Relaxed crystal structures

Ag7PSe6 (P213), relaxed in r2SCAN:
{"group": "P2_13", "cell": {"a": 10.831}, "sites": [["Ag", "4a", 0.3432, 0.3432, 0.3432], ["Ag", "12b", 0.0166, 0.2797, 0.0111], ["Ag", "12b", 0.0707, 0.8916, 0.7261], ["P", "4a", 0.747, 0.747, 0.747], ["Se", "4a", 0.2096, 0.2096, 0.2096], ["Se", "4a", 0.4782, 0.4782, 0.4782], ["Se", "4a", 0.867, 0.867, 0.867], ["Se", "12b", 0.1306, 0.1206, 0.8585]]}

HfAl2P2Se2 (P-3m1), relaxed in r2SCAN:
{"group": "P-3m1", "cell": {"a": 3.8, "c": 13.217}, "sites": [["Hf", "1a", 0, 0, 0], ["P", "2d", "1/3", "2/3", 0.1084], ["Al", "2d", "1/3", "2/3", 0.2801], ["Se", "2d", "2/3", "1/3", 0.3622]]}

Hg3GeP2Se2 (P-4m2), relaxed in r2SCAN:
{"group": "P-4m2", "cell": {"a": 4.093, "c": 12.331}, "sites": [["Ge", "1a", 0, 0, 0], ["P", "2g", 0, 0.5, 0.106], ["Hg", "2f", 0.5, 0.5, 0.2233], ["Se", "2g", 0, 0.5, 0.6369], ["Hg", "1d", 0, 0, 0.5]]}

Cd3SnP2Se2 (P-4m2), relaxed in r2SCAN:
{"group": "P-4m2", "cell": {"a": 4.199, "c": 12.292}, "sites": [["Sn", "1a", 0, 0, 0], ["P", "2g", 0, 0.5, 0.1193], ["Cd", "2f", 0.5, 0.5, 0.238], ["Se", "2g", 0, 0.5, 0.6304], ["Cd", "1d", 0, 0, 0.5]]}

Hg2Zn3GeP2Se4 (P-4m2), relaxed in r2SCAN:
{"group": "P-4m2", "cell": {"a": 4.013, "c": 17.642}, "sites": [["Ge", "1a", 0, 0, 0], ["P", "2g", 0, 0.5, 0.0753], ["Hg", "2f", 0.5, 0.5, 0.1605], ["Se", "2g", 0, 0.5, 0.7396], ["Zn", "2e", 0, 0, 0.3395], ["Se", "2g", 0, 0.5, 0.4198], ["Zn", "1c", 0.5, 0.5, 0.5]]}

Hg4P2Se3 (P2221), relaxed in r2SCAN:
{"group": "P222_1", "cell": {"a": 14.175, "b": 5.98, "c": 5.699}, "sites": [["P", "4e", 0.069, 0.1139, 0.1571], ["Hg", "2a", 0.7848, 0, 0], ["Hg", "2b", 0.0762, 0.5, 0], ["Se", "4e", 0.2663, 0.3113, 0.773], ["Hg", "2a", 0.3634, 0, 0], ["Hg", "2b", 0.5971, 0.5, 0], ["Se", "2d", 0.5, 0.2145, 0.25]]}

Hg8P2Se7 (P2221), relaxed in r2SCAN:
{"group": "P222_1", "cell": {"a": 26.762, "b": 6.017, "c": 5.95}, "sites": [["P", "4e", 0.0356, 0.1142, 0.1509], ["Hg", "2a", 0.8844, 0, 0], ["Hg", "2b", 0.0359, 0.5, 0], ["Se", "4e", 0.1382, 0.3057, 0.7706], ["Hg", "2a", 0.1896, 0, 0], ["Hg", "2b", 0.7922, 0.5, 0], ["Se", "4e", 0.2592, 0.2221, 0.25], ["Hg", "2a", 0.6721, 0, 0], ["Hg", "2b", 0.3103, 0.5, 0], ["Se", "4e", 0.3793, 0.2718, 0.7546], ["Hg", "2a", 0.4342, 0, 0], ["Hg", "2b", 0.5549, 0.5, 0], ["Se", "2d", 0.5, 0.2329, 0.25]]}

Cd3In3As2PSe3 (P3m1), relaxed in r2SCAN:
{"group": "P3m1", "cell": {"a": 4.289, "c": 21.215}, "sites": [["Cd", "1c", "2/3", "1/3", 0.2061], ["Cd", "1b", "1/3", "2/3", 0.5423], ["Cd", "1a", 0, 0, 0.8788], ["In", "1b", "1/3", "2/3", 0.0333], ["In", "1a", 0, 0, 0.3696], ["In", "1c", "2/3", "1/3", 0.7058], ["P", "1a", 0, 0, -0.0012], ["As", "1c", "2/3", "1/3", 0.3297], ["As", "1b", "1/3", "2/3", 0.6659], ["Se", "1b", "1/3", "2/3", 0.1587], ["Se", "1a", 0, 0, 0.4948], ["Se", "1c", "2/3", "1/3", 0.831]]}

Cd3SnAsPSe2 (Pmm2), relaxed in HSEsol:
{"group": "Pmm2", "cell": {"a": 4.221, "b": 4.193, "c": 12.184}, "sites": [["Cd", "1d", 0.5, 0.5, 0.2323], ["Cd", "1a", 0, 0, 0.4891], ["Cd", "1d", 0.5, 0.5, 0.746], ["Sn", "1a", 0, 0, -0.0022], ["As", "1c", 0.5, 0, 0.8723], ["P", "1b", 0, 0.5, 0.1168], ["Se", "1c", 0.5, 0, 0.3624], ["Se", "1b", 0, 0.5, 0.6183]]}

Cd3In3As2PSe3 (Pmm2), relaxed in r2SCAN:
{"group": "Pmm2", "cell": {"a": 4.29, "b": 12.968, "c": 6.077}, "sites": [["Cd", "2g", 0, 0.3261, 0.995], ["Cd", "1d", 0.5, 0.5, 0.5115], ["In", "1a", 0, 0, -0.0094], ["In", "2h", 0.5, 0.1552, 0.4925], ["As", "2g", 0, 0.1649, 0.7392], ["P", "1c", 0.5, 0, 0.2297], ["Se", "2h", 0.5, 0.3306, 0.259], ["Se", "1b", 0, 0.5, 0.7647]]}

In5As2PSe3 (Pmm2), relaxed in HSEsol:
{"group": "Pmm2", "cell": {"a": 4.177, "b": 12.535, "c": 5.914}, "sites": [["In", "1a", 0, 0, 0], ["In", "2h", 0.5, 0.1655, 0.4892], ["In", "2g", 0, 0.3436, -0.0038], ["As", "2g", 0, 0.1704, 0.7493], ["P", "1c", 0.5, 0, 0.2439], ["Se", "2h", 0.5, 0.3456, 0.2693], ["Se", "1b", 0, 0.5, 0.7327]]}

Cd3In3As2PSe3 (Cm), relaxed in r2SCAN:
{"group": "Cm", "cell": {"a": 7.429, "b": 12.869, "c": 7.491, "beta": 109.29}, "sites": [["Cd", "2a", 0.8792, 0, 0.6377], ["Cd", "4b", 0.8755, 0.3331, 0.6248], ["In", "2a", 0.3646, 0, 0.1099], ["In", "4b", 0.3732, 0.337, 0.1105], ["As", "4b", 0.9985, 0.3329, 0.9953], ["P", "2a", 0.0001, 0, -0.0017], ["Se", "2a", 0.4972, 0, 0.4862], ["Se", "4b", 0.4951, 0.335, 0.4864]]}
